Relaxed surfaces of La2MoTe3O12 (Pnma)

Miller indices refer to the conventional cell with roughly a = 17.7 Å, b = 11.6 Å, c = 5.5 Å. A slab's termination, or an adsorbate's site, needn't be the most stable one. Unless it was free, the lattice is the bulk crystal's, which may come from another functional.

A (100) slab (8 La, 4 Mo, 48 O and 12 Te atoms), relaxed in r2SCAN+rVV10:
72
Lattice="5.3924 0 0 0 11.4902 0 0 0 34.3597" pbc="T T F"
O 0.853 8.618 7.831
Mo 1.337 8.618 9.448
Te 1.496 1.002 9.68
Te 1.496 4.743 9.68
O 2.282 7.102 9.729
O 2.282 10.133 9.729
O 5.202 0.317 9.831
O 5.202 5.428 9.831
O 0.903 2.873 10.061
O 5.212 8.618 10.444
O 2.214 0.797 11.411
O 2.214 4.948 11.411
La 4.072 6.65 11.572
La 4.072 10.585 11.572
Te 3.87 2.873 11.89
O 2.796 8.618 12.176
O 4.823 1.384 12.548
O 4.823 4.361 12.548
O 0.597 7.131 12.905
O 0.597 10.104 12.905
O 2.657 2.873 13.345
Te 1.544 8.618 13.598
La 1.332 0.879 13.888
La 1.332 4.866 13.888
O 3.203 6.53 14.114
O 3.203 10.705 14.114
O 0.072 2.873 14.972
O 4.602 8.618 15.365
O 0.182 5.978 15.631
O 0.182 11.258 15.631
O 2.964 1.418 15.849
O 2.964 4.327 15.849
Te 3.943 6.804 15.834
Te 3.943 10.431 15.834
Mo 3.989 2.873 16.007
O 1.906 8.618 16.736
O 4.602 2.873 17.623
Mo 1.293 8.618 18.353
Te 1.247 1.059 18.525
Te 1.247 4.686 18.525
O 0.267 7.164 18.511
O 0.267 10.072 18.511
O 2.878 0.233 18.729
O 2.878 5.512 18.729
O 1.906 2.873 18.995
O 2.768 8.618 19.388
O 0.507 0.785 20.246
O 0.507 4.96 20.246
La 4.028 6.624 20.472
La 4.028 10.611 20.472
Te 4.24 2.873 20.761
O 5.353 8.618 21.014
O 3.294 1.386 21.455
O 3.294 4.359 21.455
O 2.127 7.129 21.812
O 2.127 10.106 21.812
O 0.099 2.873 22.184
Te 1.174 8.618 22.47
La 1.376 0.905 22.787
La 1.376 4.84 22.787
O 4.91 6.542 22.949
O 4.91 10.693 22.949
O 2.516 2.873 23.916
O 3.599 8.618 24.299
O 2.506 6.063 24.529
O 2.506 11.173 24.529
O 4.978 1.357 24.631
O 4.978 4.388 24.631
Te 4.193 6.747 24.679
Te 4.193 10.488 24.679
Mo 4.034 2.873 24.912
O 3.549 2.873 26.529

A (100) slab (16 La, 8 Mo, 96 O and 24 Te atoms), relaxed in r2SCAN+rVV10 with the first 74 atoms held:
144
Lattice="5.3924 0 0 0 11.4902 0 0 0 52.201" pbc="T T F"
O 1.896 8.618 16.741
O 4.592 2.873 17.619
Mo 1.286 8.618 18.357
Te 1.238 1.058 18.543
Te 1.238 4.687 18.543
O 0.263 7.164 18.523
O 0.263 10.071 18.523
O 2.865 0.229 18.747
O 2.865 5.516 18.747
O 1.895 2.873 19.009
O 2.759 8.618 19.394
O 0.495 0.789 20.264
O 0.495 4.956 20.264
La 4.018 6.629 20.49
La 4.018 10.606 20.49
Te 4.238 2.873 20.792
O 5.33 8.618 21.031
O 3.282 1.383 21.458
O 3.282 4.362 21.458
O 2.11 7.128 21.822
O 2.11 10.108 21.822
O 0.063 2.873 22.25
Te 1.154 8.618 22.489
La 1.374 0.884 22.79
La 1.374 4.861 22.79
O 4.897 6.534 23.017
O 4.897 10.701 23.017
O 2.633 2.873 23.886
O 3.497 8.618 24.271
O 2.527 5.974 24.534
O 2.527 11.261 24.534
Te 4.154 6.803 24.737
Te 4.154 10.432 24.737
O 5.129 1.419 24.757
O 5.129 4.326 24.757
Mo 4.106 2.873 24.923
O 0.8 8.618 25.661
O 3.497 2.873 26.54
Mo 1.41 8.618 27.278
O 2.433 7.164 27.444
O 2.433 10.071 27.444
Te 1.458 1.058 27.464
Te 1.458 4.687 27.464
O 5.223 0.229 27.667
O 5.223 5.516 27.667
O 0.801 2.873 27.93
O 5.33 8.618 28.315
O 2.201 0.789 29.184
O 2.201 4.956 29.184
La 4.071 6.629 29.411
La 4.071 10.606 29.411
Te 3.851 2.873 29.712
O 2.759 8.618 29.951
O 4.807 1.383 30.379
O 4.807 4.362 30.379
O 0.586 7.128 30.743
O 0.586 10.108 30.743
O 2.634 2.873 31.17
Te 1.542 8.618 31.409
La 1.322 0.884 31.711
La 1.322 4.861 31.711
O 3.191 6.534 31.937
O 3.191 10.701 31.937
O 0.063 2.873 32.807
O 4.591 8.618 33.192
O 0.169 5.974 33.454
O 0.169 11.261 33.454
O 2.959 1.419 33.678
O 2.959 4.326 33.678
Te 3.934 6.803 33.658
Te 3.934 10.432 33.658
Mo 3.983 2.873 33.844
O 1.896 8.618 34.582
O 4.592 2.873 35.46
O 0.845 8.618 7.836
Mo 1.329 8.618 9.453
Te 1.488 1.002 9.686
Te 1.488 4.743 9.686
O 2.274 7.102 9.734
O 2.274 10.133 9.734
O 5.194 0.317 9.836
O 5.194 5.429 9.836
O 0.895 2.873 10.067
O 5.204 8.618 10.45
O 2.205 0.796 11.417
O 2.205 4.949 11.417
La 4.063 6.651 11.577
La 4.063 10.585 11.577
Te 3.861 2.873 11.896
O 2.786 8.618 12.183
O 4.814 1.384 12.552
O 4.814 4.361 12.552
O 0.587 7.132 12.912
O 0.587 10.103 12.912
O 2.649 2.873 13.353
Te 1.534 8.618 13.606
La 1.322 0.879 13.894
La 1.322 4.867 13.894
O 3.193 6.531 14.121
O 3.193 10.705 14.121
O 0.06 2.873 14.97
O 4.59 8.618 15.374
O 0.171 5.978 15.639
O 0.171 11.258 15.639
Te 3.933 6.803 15.842
Te 3.933 10.432 15.842
O 2.951 1.417 15.853
O 2.951 4.328 15.853
Mo 3.977 2.873 16.006
Mo 1.28 8.618 36.195
O 0.255 7.162 36.347
O 0.255 10.073 36.347
Te 1.236 1.058 36.359
Te 1.236 4.687 36.359
O 2.867 0.233 36.562
O 2.867 5.513 36.562
O 1.894 2.873 36.827
O 2.756 8.618 37.23
O 0.497 0.786 38.08
O 0.497 4.96 38.08
La 4.018 6.624 38.307
La 4.018 10.612 38.307
Te 4.23 2.873 38.595
O 5.345 8.618 38.848
O 3.283 1.387 39.289
O 3.283 4.358 39.289
O 2.118 7.129 39.649
O 2.118 10.107 39.649
O 0.09 2.873 40.018
Te 1.165 8.618 40.305
La 1.367 0.906 40.624
La 1.367 4.84 40.624
O 4.901 6.541 40.784
O 4.901 10.694 40.784
O 2.508 2.873 41.751
O 3.591 8.618 42.134
O 2.498 6.062 42.365
O 2.498 11.174 42.365
O 4.97 1.357 42.467
O 4.97 4.388 42.467
Te 4.184 6.747 42.515
Te 4.184 10.488 42.515
Mo 4.025 2.873 42.748
O 3.541 2.873 44.364
